Relaxed structures: P6/mmm YSi2(11-20) on P6422 TaSi2(0001)

2 cells of YSi2(11-20) on 3 of TaSi2(0001), with [1-101] along [1-100]; the film is strained by +3.9% and +1.5% in the plane and −2.5% along its normal. The learned potential PET-MAD placed the film on the substrate, for up to three pairs of terminations. DFT then relaxed up to 6 Å on each side of the interface, with the rest of the substrate held and the rest of the film rigid, and the same atoms of each slab alone.

The interface (60 Si, 18 Ta and 12 Y atoms), relaxed in r2SCAN+rVV10:
90
Lattice="0 8.2571 0 -7.1508 -4.1285 0 0 0 38.4" pbc="T T F"
Si -3.612 -0.725 7.589
Si -5.927 0.728 7.589
Si -1.16 0.728 7.589
Si -5.995 3.403 7.589
Si -1.228 3.403 7.589
Si -3.544 4.857 7.589
Ta -5.958 -2.064 7.697
Ta -3.574 2.064 7.697
Ta -1.191 6.193 7.697
Si -4.764 -1.311 9.793
Ta -2.385 0 9.79
Si -4.768 1.307 9.793
Si -0.001 1.307 9.793
Si -7.148 2.818 9.793
Si -2.38 2.818 9.793
Ta -4.768 4.128 9.79
Ta -0.001 4.128 9.79
Si -2.385 5.436 9.793
Si -6.011 -3.463 11.96
Ta -3.576 -2.064 11.956
Si -5.908 -0.662 11.958
Si -3.627 0.665 11.96
Ta -5.959 2.064 11.956
Ta -1.192 2.064 11.956
Si -3.525 3.466 11.958
Si -1.244 4.794 11.96
Si -1.141 7.595 11.958
Ta -5.959 -2.063 14.141
Si -3.647 -0.66 14.144
Si -1.12 0.662 14.144
Ta -3.569 2.066 14.139
Ta -1.198 6.193 14.139
Si -5.912 0.653 14.156
Si -6.006 3.476 14.156
Si -1.249 3.477 14.161
Si -3.518 4.781 14.161
Si -4.755 -1.323 16.343
Ta -2.383 0 16.293
Si -4.752 1.282 16.309
Si -0.012 1.324 16.343
Si -2.373 2.822 16.348
Si -2.394 5.435 16.348
Si -0.015 6.976 16.309
Ta -4.766 4.129 16.377
Ta -0.001 4.129 16.376
Ta -5.959 2.065 18.406
Ta -3.556 -2.039 18.508
Si -3.592 0.708 18.53
Ta -1.211 2.04 18.508
Si -1.175 7.551 18.531
Si -6.031 -3.467 18.617
Si -5.886 -0.659 18.617
Si -3.58 3.33 18.614
Si -1.187 4.928 18.614
Si -6.664 0.828 20.563
Si -5.254 3.304 20.563
Si -3.012 -1.059 20.814
Si -1.748 1.059 20.814
Y -5.957 -2.064 21.096
Y -2.382 4.128 21.085
Si -7.122 0.044 22.738
Si -4.791 4.084 22.739
Y -4.141 1.018 22.826
Y -0.621 7.234 22.826
Si -1.183 2.086 22.856
Si -3.579 6.17 22.854
Y -5.959 -2.07 24.827
Si -2.974 -1.017 24.789
Si -6.54 1.047 24.759
Si -1.792 1.003 24.784
Si -5.377 3.069 24.754
Y -2.384 4.123 24.828
Y -4.172 1.022 26.732
Si -1.183 2.076 26.74
Si -4.758 4.14 26.74
Si -0.017 4.097 26.74
Si -3.592 6.161 26.74
Y -0.596 7.214 26.732
Si -2.992 -1.059 28.722
Si -6.568 1.005 28.722
Si -1.781 1.037 28.721
Si -5.357 3.101 28.721
Y -5.959 -2.073 28.793
Y -2.383 4.12 28.793
Y -4.168 1.026 30.491
Y -0.593 7.219 30.491
Si -3.548 -2.017 30.787
Si -7.124 0.047 30.787
Si -1.223 2.005 30.782
Si -4.798 4.069 30.782

The strained slab of P6/mmm YSi2(11-20) alone (24 Si and 12 Y atoms), relaxed in r2SCAN+rVV10:
36
Lattice="0 8.2571 0 -7.1508 -4.1285 0 0 0 24" pbc="T T F"
Si -3.002 -1.091 6.978
Si -6.577 0.973 6.978
Si -1.746 1.079 6.978
Si -5.322 3.144 6.978
Y -5.951 -2.07 7.248
Y -2.375 4.123 7.248
Si -3.551 -2.043 9.027
Si -7.126 0.021 9.027
Y -4.163 1.025 9
Si -1.2 2.032 9.028
Si -4.776 4.096 9.028
Y -0.587 7.218 9
Y -5.952 -2.072 11.027
Si -2.967 -1.032 11.011
Si -6.543 1.032 11.011
Si -1.783 1.014 11.008
Si -5.359 3.078 11.008
Y -2.376 4.121 11.027
Y -4.163 1.021 12.971
Si -1.174 2.076 12.979
Si -4.75 4.14 12.979
Si -0.008 4.097 12.979
Si -3.584 6.161 12.979
Y -0.588 7.214 12.971
Y -5.95 -2.073 15.032
Si -2.983 -1.059 14.961
Si -6.559 1.005 14.961
Si -1.772 1.037 14.96
Si -5.348 3.101 14.96
Y -2.374 4.12 15.032
Y -4.16 1.026 16.73
Y -0.584 7.219 16.73
Si -3.54 -2.017 17.026
Si -7.115 0.047 17.026
Si -1.214 2.004 17.021
Si -4.79 4.069 17.021
